Relaxed structures: Ia-3 Lu2O3(110) on P-4m2 InGaP2(112) [zincblende (110)]

2 cells of Lu2O3(110) on 3 of InGaP2(112), with [001] along [20-1]; the film is strained by −4.0% and −4.7% in the plane and +4.2% along its normal. The learned potential PET-MAD placed the film on the substrate, for up to three pairs of terminations. DFT then relaxed up to 6 Å on each side of the interface, with the rest of the substrate held and the rest of the film rigid, and the same atoms of each slab alone.

The strained slab of Ia-3 Lu2O3(110) alone (80 Lu and 120 O atoms), relaxed in r2SCAN+rVV10:
200
Lattice="5.6352 8.0219 0 -11.2703 8.0219 0 0 0 30.72" pbc="T T F"
Lu -0.196 4.222 6.722
O 1.888 4.219 6.719
O -5.27 6.827 6.661
O 3.182 6.827 6.661
Lu -3.014 12.243 6.722
O -0.93 12.241 6.719
O -2.239 4.559 6.848
O -8.329 8.099 6.753
O 0.124 8.099 6.753
O -5.057 12.581 6.848
Lu -9.036 10.137 6.947
Lu -0.583 10.137 6.946
Lu -3.345 6.277 6.991
Lu -6.163 14.299 6.991
O 0.028 2.239 7.063
O -2.789 10.261 7.063
O -7.029 10.533 7.098
O 1.424 10.533 7.098
Lu -6.26 8.566 7.2
Lu 2.193 8.566 7.2
Lu -6.169 5.524 8.322
Lu 2.283 5.524 8.323
O -2.482 7.442 8.429
O -5.3 15.463 8.429
O 0.056 5.292 8.499
O -2.762 13.314 8.499
Lu -3.138 3.447 8.609
Lu -5.955 11.469 8.609
O -4.11 5.373 8.726
Lu -8.824 7.456 8.724
Lu -0.371 7.455 8.724
O -5.042 9.558 8.689
O 3.411 9.558 8.689
O -6.928 13.395 8.726
Lu -0.185 1.399 9.042
O -6.715 7.51 9.026
O 1.738 7.51 9.026
Lu -3.003 9.421 9.042
O -9.245 9.594 8.995
O -0.792 9.594 8.995
Lu -3.018 6.339 10.347
Lu -5.836 14.361 10.347
O -6.367 4.725 10.432
O 2.086 4.725 10.432
O -6.91 10.542 10.427
O 1.543 10.542 10.427
O -2.18 4.342 10.464
O -4.998 12.364 10.464
Lu -0.122 4.779 10.613
Lu -5.847 8.721 10.606
Lu 2.606 8.721 10.606
Lu -2.939 12.801 10.613
O 0.136 2.692 10.749
O -2.682 10.714 10.749
O -9.41 6.821 10.753
O -0.957 6.821 10.754
O -3.784 8.251 10.781
O 4.669 8.251 10.781
Lu -8.946 10.624 10.882
Lu -0.493 10.624 10.882
Lu -3.262 3.628 12.204
O -6.658 7.483 12.158
O 1.794 7.483 12.158
Lu -6.079 11.65 12.204
O -3.824 5.779 12.252
O -6.641 13.801 12.252
O -9.501 9.206 12.421
O -1.049 9.206 12.421
Lu -0.347 1.456 12.484
Lu -5.982 5.468 12.482
Lu 2.471 5.468 12.482
Lu -3.165 9.478 12.484
O -5.283 9.755 12.548
O 3.17 9.755 12.548
O 0.313 5.158 12.713
O -2.505 13.18 12.713
Lu -8.701 7.31 12.761
Lu -0.249 7.31 12.761
O -8.123 11.476 12.806
O 0.329 11.476 12.806
Lu -5.826 8.361 14.088
Lu 2.627 8.361 14.088
O 0.25 2.667 14.212
O -2.57 4.097 14.235
O -3.636 8.242 14.239
O 4.817 8.242 14.239
O -2.568 10.689 14.212
O -5.388 12.119 14.235
Lu -3.39 6.146 14.373
Lu -8.95 10.259 14.369
Lu -0.497 10.259 14.369
Lu -6.208 14.168 14.373
O -5.596 6.24 14.511
O 2.857 6.24 14.511
O -1.338 6.603 14.502
O -7.868 8.439 14.524
O 0.585 8.439 14.524
O -4.156 14.625 14.502
Lu -0.493 4.578 14.651
Lu -3.311 12.6 14.651
O -8.106 11.459 15.933
O 0.347 11.459 15.933
Lu -0.534 1.504 15.972
O -5.56 9.34 16.018
O 2.893 9.34 16.018
Lu -3.351 9.525 15.972
O 0.609 5.567 16.205
O -2.209 13.588 16.205
Lu -3.164 3.461 16.257
Lu -8.801 7.476 16.257
Lu -0.349 7.477 16.257
O -9.757 9.385 16.311
O -1.305 9.385 16.311
Lu -5.982 11.483 16.257
Lu -5.795 5.423 16.542
Lu 2.657 5.423 16.542
O -3.585 5.606 16.495
O -6.403 13.628 16.495
O -1.042 3.49 16.582
O -3.859 11.512 16.582
Lu -8.652 10.372 17.863
Lu -0.2 10.372 17.863
O -0.734 0.683 18.003
O -1.278 6.508 17.992
O -7.809 8.347 18.012
O 0.644 8.347 18.012
O -3.552 8.705 18.003
O -4.096 14.53 17.992
Lu -0.196 4.691 18.146
Lu -5.756 8.802 18.14
Lu 2.697 8.802 18.14
Lu -3.014 12.713 18.146
O -3.761 2.833 18.28
O 1.875 4.259 18.304
O -5.511 6.706 18.277
O 2.942 6.706 18.277
O -6.578 10.855 18.28
O -0.943 12.281 18.304
Lu -3.321 6.584 18.426
Lu -6.139 14.606 18.426
O -1.035 3.459 19.693
O -3.853 11.481 19.693
Lu -8.893 7.65 19.783
Lu -0.441 7.65 19.783
O -9.441 9.8 19.819
O -0.988 9.8 19.819
Lu -0.356 1.442 20.034
O -3.878 5.19 19.976
Lu -5.977 5.499 20.048
Lu 2.476 5.499 20.048
Lu -3.173 9.463 20.034
O -6.695 13.211 19.976
O 0.353 5.744 20.096
O -2.464 13.766 20.096
Lu -3.07 3.277 20.302
O -5.339 9.136 20.305
O 3.114 9.136 20.305
Lu -5.888 11.299 20.302
O -2.495 7.448 20.394
O -5.312 15.47 20.394
Lu -0.162 4.368 21.654
Lu -2.98 12.39 21.654
O 2.009 4.232 21.765
O -5.4 6.687 21.837
O 3.053 6.687 21.837
O -8.19 8.103 21.831
O 0.263 8.103 21.831
O -0.809 12.254 21.765
O -2.232 4.455 22.041
Lu -3.34 6.269 22.025
Lu -8.981 10.169 21.98
Lu -0.528 10.169 21.98
O -5.05 12.477 22.041
Lu -6.158 14.291 22.025
O 0.037 2.209 22.059
O -2.78 10.231 22.059
O -6.904 10.597 22.134
O 1.549 10.597 22.134
Lu -6.075 8.594 22.47
Lu 2.378 8.594 22.47
Lu -6.21 5.548 23.533
Lu 2.243 5.548 23.533
O -2.505 7.488 23.523
O -5.323 15.51 23.523
O 0.041 5.297 23.559
O -2.777 13.319 23.559
Lu -3.077 3.538 23.683
Lu -5.895 11.56 23.683
Lu -8.789 7.438 23.769
Lu -0.336 7.438 23.769
Lu -0.079 1.396 23.978
O -2.139 1.711 24.04
O -4.232 5.174 23.982
Lu -2.896 9.418 23.978
O -4.957 9.733 24.04
O -7.05 13.195 23.982
O -6.733 7.46 24.149
O 1.72 7.46 24.149
O -9.24 9.638 24.057
O -0.788 9.638 24.057

The interface (33 Ga, 33 In, 80 Lu, 120 O and 66 P atoms), relaxed in r2SCAN+rVV10:
332
Lattice="5.6352 8.0219 0 -11.2703 8.0219 0 0 0 53.76" pbc="T T F"
P -1.456 1.657 6.725
P -7.092 9.679 6.725
P -1.456 9.679 6.725
P -7.317 5.893 6.881
P -1.682 5.893 6.881
P 3.953 5.893 6.881
In -0.378 3.819 7.388
In -6.013 11.841 7.388
In -0.378 11.841 7.388
Ga -6.036 7.747 7.454
Ga -0.401 7.747 7.454
Ga 5.234 7.747 7.454
P -9.868 7.706 8.944
P -4.233 7.706 8.944
P 1.402 7.706 8.944
In -8.452 9.8 8.902
In -2.817 9.8 8.902
In 2.818 9.8 8.902
Ga -2.827 5.791 8.977
Ga 2.808 5.791 8.977
Ga -2.827 13.812 8.977
P -4.222 3.874 9.122
P 1.413 3.874 9.122
P -4.222 11.896 9.122
P -7.05 5.732 10.925
P -1.415 5.732 10.925
P -7.05 13.754 10.925
Ga -0.019 3.798 11.046
In -5.652 7.838 11.05
In -0.017 7.838 11.05
Ga -5.654 11.82 11.046
Ga -0.019 11.82 11.046
In -5.652 15.859 11.05
P -1.452 1.892 11.075
P -7.087 9.914 11.075
P -1.452 9.914 11.075
P -4.226 3.742 12.94
P 1.409 3.742 12.94
P -4.226 11.764 12.94
In -2.818 5.833 13.025
In 2.818 5.833 13.025
Ga -8.453 9.844 13.025
Ga -2.818 9.844 13.025
Ga 2.818 9.844 13.025
In -2.818 13.855 13.025
P -9.862 7.925 13.11
P -4.226 7.925 13.11
P 1.409 7.925 13.11
P -1.409 1.762 14.945
P -7.044 9.784 14.945
P -1.409 9.784 14.945
In 0 3.854 15.03
Ga -5.635 7.865 15.03
Ga 0 7.865 15.03
In -5.635 11.876 15.03
In 0 11.876 15.03
Ga -5.635 15.887 15.03
P -7.044 5.945 15.115
P -1.409 5.945 15.115
P -7.044 13.967 15.115
Ga -2.818 5.886 17.036
Ga 2.818 5.886 17.036
P -9.861 7.805 16.951
P -4.226 7.805 16.951
P 1.409 7.805 16.951
In -8.453 9.896 17.036
In -2.818 9.896 17.036
In 2.818 9.896 17.036
Ga -2.818 13.907 17.036
P -4.226 3.966 17.12
P 1.409 3.966 17.12
P -4.226 11.988 17.12
Ga 0 3.906 19.041
P -7.044 5.826 18.956
P -1.409 5.826 18.956
In -5.635 7.917 19.041
In 0 7.917 19.041
Ga -5.635 11.928 19.041
Ga 0 11.928 19.041
P -7.044 13.848 18.956
In -5.635 15.939 19.041
P -1.409 1.987 19.126
P -7.044 10.009 19.126
P -1.409 10.009 19.126
P -4.226 3.846 20.961
P 1.409 3.846 20.961
In -2.818 5.938 21.046
In 2.818 5.938 21.046
Ga -8.453 9.949 21.046
Ga -2.818 9.949 21.046
Ga 2.818 9.949 21.046
P -4.226 11.868 20.961
In -2.818 13.96 21.046
P -9.862 8.029 21.131
P -4.226 8.029 21.131
P 1.409 8.029 21.131
P -1.391 9.889 22.934
P -1.463 1.893 23.014
Ga 5.573 8 22.992
P -7.062 9.907 22.962
In -5.714 12.038 22.975
In 0.013 11.987 23.032
In 0.003 3.969 23.087
P -6.99 6.096 23.088
P -1.394 6.076 23.142
Ga -5.601 8.013 23.068
Ga 0.031 7.976 23.128
P 4.133 6.097 23.208
P -9.84 7.993 24.863
P -4.119 12.205 24.934
Ga -8.411 6.108 24.965
P -4.232 7.913 25.032
In -2.85 10.011 24.978
P -4.126 4.129 25.103
Ga -2.719 6.071 25.118
In 2.739 9.928 25.145
In -8.451 10.105 25.08
Ga 2.71 6.069 25.208
P 1.236 7.925 25.234
P 1.331 4.111 25.253
Ga -0.393 12.136 26.387
Ga -5.867 12.184 26.391
In 5.299 8.01 26.573
P -7.258 5.99 27.007
Ga -0.239 3.869 27.065
In -5.781 8.07 27.057
P -6.958 10.331 27.07
P -1.608 10.338 27.107
P 4.105 5.893 27.215
P -1.62 5.955 27.206
P -1.593 1.996 27.344
In -0.271 8.277 27.505
O 0.55 3.704 28.783
O -4.92 8.299 29.012
O 0.381 9.573 29.275
O -8.126 9.704 29.545
Lu -2.969 13.483 29.536
Lu -0.123 5.55 29.609
O -2.587 11.429 29.619
Lu -8.63 11.726 29.593
O -9.647 7.269 29.666
O -1.014 7.433 29.726
Lu -3.122 7.542 29.748
Lu -0.394 11.613 29.694
Lu 5.178 7.456 29.845
O 3.214 7.961 29.777
O -3.962 3.881 30.044
Lu -6.111 9.848 29.973
Lu 2.363 9.819 29.954
O -6.569 11.947 30.012
O -6.65 5.629 30.109
O 1.754 5.548 30.298
Lu -8.971 8.73 31.14
Lu -0.493 8.797 31.268
O 0.108 0.825 31.374
O -0.946 4.941 31.42
O -3.792 6.447 31.371
O -2.694 8.819 31.385
O -3.755 13.037 31.511
O -6.601 14.417 31.523
Lu -0.12 2.922 31.622
O 2.011 2.896 31.641
Lu -5.869 6.772 31.647
Lu 2.603 6.918 31.601
O -6.868 8.594 31.631
Lu -2.977 10.948 31.591
O -2.175 2.507 31.729
O 1.515 8.745 31.744
O -0.761 10.882 31.695
Lu -3.064 4.475 31.833
O -5.014 10.479 31.767
Lu -5.821 12.502 31.895
O -6.697 5.661 33.187
O 1.739 5.686 33.199
Lu -2.986 7.593 33.184
O -9.222 7.798 33.221
O -0.788 7.775 33.211
Lu -5.786 15.617 33.2
O -4.144 3.535 33.422
O -6.965 11.525 33.428
Lu -0.364 5.641 33.479
O -5.035 7.728 33.533
O 3.426 7.77 33.547
Lu -6.028 9.619 33.465
Lu 2.456 9.655 33.476
Lu -3.19 13.661 33.494
O 0.046 3.461 33.671
Lu 2.266 3.689 33.728
O -2.746 11.52 33.727
O -2.489 5.613 33.775
Lu -0.557 11.692 33.764
O -5.294 13.642 33.836
Lu -6.152 6.751 35.075
Lu 2.301 6.751 35.075
O 0.018 0.396 35.215
O -2.256 2.593 35.204
O -2.8 8.417 35.215
O -6.995 8.776 35.224
O 1.457 8.776 35.224
O -5.074 10.615 35.204
Lu -3.338 4.41 35.358
Lu -9.048 8.321 35.351
Lu -0.596 8.321 35.351
Lu -6.155 12.431 35.358
O -5.409 4.842 35.515
O 3.044 4.842 35.515
O -8.226 6.268 35.492
O 0.227 6.268 35.492
O -9.293 10.417 35.488
O -0.841 10.417 35.488
Lu -0.213 2.517 35.638
Lu -3.03 10.539 35.638
O -2.511 5.628 36.919
O -5.328 13.65 36.919
O -5.345 7.333 37.012
O 3.107 7.333 37.012
Lu -5.907 9.484 36.964
Lu 2.546 9.484 36.964
Lu 2.448 3.634 37.244
O 0.332 3.906 37.181
Lu -3.187 7.644 37.242
Lu 5.266 7.644 37.242
Lu -0.369 11.655 37.244
O -2.485 11.928 37.181
O -3.887 3.357 37.308
O -6.704 11.379 37.308
Lu -0.468 5.802 37.521
O -9.482 7.954 37.473
O -1.029 7.954 37.473
Lu -3.285 13.824 37.521
O -1.045 1.636 37.566
O -3.863 9.658 37.566
Lu -3.343 4.751 38.848
Lu -6.161 12.773 38.848
O -5.533 4.87 38.999
O 2.92 4.87 38.999
O -6.599 9.015 38.995
O 1.854 9.015 38.995
O -9.419 10.445 38.972
O -0.966 10.445 38.972
Lu -0.22 2.853 39.129
Lu -5.779 6.966 39.133
Lu 2.674 6.966 39.133
Lu -3.037 10.875 39.129
O -1.301 4.672 39.284
O -7.831 6.509 39.262
O 0.622 6.509 39.262
O -3.574 6.872 39.271
O -4.119 12.694 39.284
O -6.391 14.894 39.271
Lu -8.676 8.534 39.411
Lu -0.223 8.534 39.411
O -1.063 1.653 40.693
O -3.881 9.675 40.693
Lu -8.635 11.608 40.732
Lu -0.183 11.608 40.732
O -3.609 3.772 40.779
O -6.427 11.794 40.779
Lu -0.368 5.635 41.017
O -9.778 7.545 40.965
O -1.325 7.545 40.965
Lu -6.005 9.65 41.017
Lu 2.448 9.65 41.017
Lu -3.185 13.657 41.017
O 0.588 3.726 41.072
O -2.229 11.748 41.072
O -5.584 7.506 41.255
O 2.869 7.506 41.255
Lu -3.374 7.689 41.302
Lu 5.079 7.689 41.302
O -8.128 9.622 41.343
O 0.325 9.622 41.343
Lu -0.534 2.72 42.648
Lu -3.352 10.742 42.648
O -7.89 6.634 42.746
O 0.563 6.634 42.746
O -5.622 4.423 42.75
O 2.831 4.423 42.75
O -1.363 4.758 42.764
O -4.181 12.78 42.764
Lu -3.416 4.303 42.901
Lu -8.985 8.444 42.935
Lu -0.532 8.444 42.935
Lu -6.234 12.325 42.901
O 0.209 0.813 43.104
O -2.619 2.231 43.098
O -3.667 6.409 43.056
O -2.609 8.835 43.104
O -5.436 10.253 43.098
O -6.484 14.431 43.056
Lu -5.835 6.548 43.181
Lu 2.618 6.548 43.181
Lu -0.295 5.5 44.505
O -8.136 9.676 44.516
O 0.317 9.676 44.516
Lu -3.112 13.521 44.505
O 0.287 3.341 44.561
O -2.53 11.363 44.561
Lu 2.458 3.665 44.82
O -5.307 7.905 44.82
O 3.146 7.905 44.82
Lu -0.359 11.687 44.82
O -9.501 7.407 44.869
O -1.049 7.407 44.869
O -3.798 4.011 45.041
Lu -3.165 7.618 44.963
Lu 5.287 7.618 44.963
O -6.616 12.033 45.041
O -6.702 5.662 45.099
O 1.751 5.662 45.099
Lu -6.084 9.823 45.261
Lu 2.369 9.823 45.261
Lu -8.987 8.91 46.373
Lu -0.534 8.91 46.373
O 0.164 0.955 46.461
O -0.948 5.063 46.523
O -2.654 8.977 46.461
O -3.765 13.085 46.523
Lu -0.123 3.002 46.642
Lu -5.919 6.859 46.577
Lu 2.533 6.859 46.577
Lu -2.94 11.023 46.642
O 2.059 3.008 46.813
O -3.928 6.427 46.766
O -0.758 11.03 46.813
O -6.745 14.449 46.766
O -2.22 2.636 46.902
Lu -2.909 4.607 46.855
O -7.028 8.524 46.931
O 1.425 8.524 46.931
O -5.038 10.658 46.902
Lu -5.727 12.629 46.855

The strained slab of Ia-3 Lu2O3(110) alone (80 Lu and 120 O atoms), relaxed in r2SCAN+rVV10:
200
Lattice="5.6352 8.0219 0 -11.2703 8.0219 0 0 0 30.72" pbc="T T F"
O 0.262 3.444 6.746
O -8.179 9.795 6.658
O 0.274 9.794 6.659
O -2.557 11.465 6.746
Lu -0.231 5.49 6.832
O -9.656 7.329 6.844
O -1.203 7.329 6.845
O -5.173 8.197 6.82
O 3.28 8.197 6.82
Lu -3.049 13.512 6.832
Lu 2.457 3.712 7.035
Lu -0.361 11.733 7.035
Lu -3.246 7.659 7.103
Lu 5.207 7.657 7.103
O -3.879 4.05 7.224
O -6.696 12.073 7.224
O -6.75 5.743 7.306
O 1.703 5.743 7.306
Lu -6.196 9.923 7.263
Lu 2.257 9.922 7.263
Lu -8.993 8.801 8.35
Lu -0.54 8.802 8.351
O 0.114 0.887 8.656
O -0.958 5.073 8.717
O -3.818 6.512 8.697
O -2.703 8.909 8.657
O -3.776 13.096 8.717
O -6.636 14.533 8.698
Lu -0.17 2.99 8.806
Lu -5.886 6.983 8.762
Lu 2.567 6.983 8.763
Lu -2.987 11.012 8.806
O -6.972 8.781 8.932
O 1.481 8.781 8.932
O -2.222 2.584 8.99
O 2.025 2.922 8.955
O -5.04 10.606 8.99
O -0.793 10.944 8.955
Lu -3.055 4.58 9.106
Lu -5.873 12.602 9.106
O -6.71 5.775 10.361
O 1.743 5.775 10.361
Lu -3 7.673 10.444
O -9.254 7.866 10.438
O -0.801 7.866 10.438
Lu -5.817 15.695 10.444
O -4.168 3.619 10.654
Lu -0.372 5.732 10.712
O -5.065 7.847 10.745
O 3.388 7.847 10.746
Lu -6.045 9.73 10.706
Lu 2.408 9.73 10.706
O -6.986 11.64 10.654
Lu -3.189 13.754 10.712
O 0.042 3.581 10.934
O -2.776 11.604 10.935
Lu 2.235 3.776 10.976
O -2.494 5.697 11.036
Lu -0.582 11.798 10.976
O -5.311 13.719 11.036
Lu -6.17 6.841 12.298
Lu 2.283 6.841 12.298
O 0 0.486 12.438
O -2.273 2.683 12.427
O -2.817 8.508 12.438
O -7.013 8.867 12.447
O 1.44 8.867 12.447
O -5.091 10.705 12.427
Lu -3.355 4.5 12.581
Lu -9.066 8.411 12.574
Lu -0.613 8.411 12.574
Lu -6.173 12.522 12.581
O -5.426 4.932 12.738
O 3.026 4.932 12.738
O -8.244 6.358 12.714
O 0.209 6.358 12.714
O -9.311 10.507 12.711
O -0.858 10.507 12.711
Lu -0.23 2.607 12.861
Lu -3.048 10.629 12.861
O -2.528 5.719 14.141
O -5.346 13.741 14.141
O -5.363 7.423 14.235
O 3.09 7.423 14.235
Lu -5.925 9.574 14.187
Lu 2.528 9.574 14.187
O 0.315 3.996 14.404
O -2.503 12.018 14.404
O -3.904 3.448 14.531
Lu 2.431 3.724 14.467
Lu -3.205 7.734 14.465
Lu 5.248 7.734 14.465
O -6.722 11.47 14.531
Lu -0.387 11.746 14.467
Lu -0.485 5.892 14.744
O -9.499 8.044 14.696
O -1.047 8.044 14.696
Lu -3.303 13.914 14.744
O -1.063 1.726 14.789
O -3.881 9.748 14.789
Lu -3.361 4.841 16.071
Lu -6.178 12.863 16.071
O -5.551 4.96 16.222
O 2.902 4.96 16.222
O -6.617 9.105 16.218
O 1.836 9.105 16.218
O -9.437 10.535 16.195
O -0.984 10.535 16.195
Lu -0.237 2.943 16.352
Lu -5.796 7.056 16.356
Lu 2.656 7.056 16.356
Lu -3.055 10.965 16.352
O -1.319 4.763 16.507
O -7.848 6.599 16.485
O 0.604 6.599 16.485
O -3.591 6.962 16.494
O 4.862 6.962 16.494
O -4.136 12.785 16.507
Lu -8.694 8.624 16.634
Lu -0.241 8.624 16.634
O -1.081 1.743 17.916
O -3.898 9.765 17.916
O -3.627 3.862 18.001
Lu -8.653 11.698 17.955
Lu -0.2 11.698 17.955
O -6.444 11.884 18.001
Lu -0.385 5.726 18.24
O -9.795 7.636 18.188
O -1.343 7.636 18.188
Lu -6.022 9.741 18.24
Lu 2.431 9.741 18.24
Lu -3.203 13.748 18.24
O 0.571 3.817 18.295
O -2.247 11.839 18.295
O -5.601 7.596 18.478
O 2.852 7.597 18.478
Lu -3.391 7.779 18.525
Lu 5.061 7.779 18.525
O -8.145 9.712 18.566
O 0.308 9.712 18.566
Lu -0.552 2.81 19.87
Lu -3.37 10.832 19.87
O -5.639 4.514 19.973
O 2.813 4.514 19.973
O -1.381 4.848 19.987
O -7.908 6.724 19.968
O 0.545 6.724 19.968
O -4.198 12.87 19.987
Lu -3.434 4.393 20.124
Lu -6.251 12.415 20.124
Lu -9.002 8.534 20.158
Lu -0.549 8.534 20.158
O 0.191 0.903 20.327
O -2.636 2.321 20.321
O -3.684 6.499 20.279
O -2.626 8.925 20.327
O -5.454 10.343 20.321
O -6.502 14.521 20.279
Lu -5.852 6.638 20.404
Lu 2.6 6.638 20.404
Lu -0.312 5.59 21.728
O -8.154 9.767 21.739
O 0.299 9.767 21.739
Lu -3.13 13.612 21.728
O 0.27 3.431 21.784
O -2.548 11.453 21.784
Lu 2.441 3.755 22.043
O -5.325 7.995 22.043
O 3.128 7.995 22.043
Lu -0.377 11.777 22.043
O -9.519 7.497 22.092
O -1.066 7.497 22.092
Lu -3.183 7.708 22.186
Lu 5.27 7.708 22.186
O -3.816 4.101 22.264
O -6.719 5.752 22.322
O 1.734 5.752 22.322
O -6.633 12.123 22.264
Lu -6.101 9.913 22.484
Lu 2.351 9.913 22.484
Lu -9.004 9 23.596
Lu -0.552 9 23.596
O 0.146 1.045 23.684
O -0.965 5.154 23.746
O -2.671 9.067 23.684
O -3.783 13.175 23.746
Lu -5.937 6.95 23.8
Lu 2.516 6.95 23.8
Lu -0.14 3.092 23.865
Lu -2.958 11.114 23.865
O 2.042 3.098 24.036
O -3.945 6.518 23.989
O 4.508 6.518 23.989
O -0.776 11.12 24.036
O -2.238 2.726 24.125
Lu -2.927 4.697 24.078
O -5.056 10.748 24.125
Lu -5.744 12.719 24.078
O -7.045 8.614 24.154
O 1.408 8.614 24.154
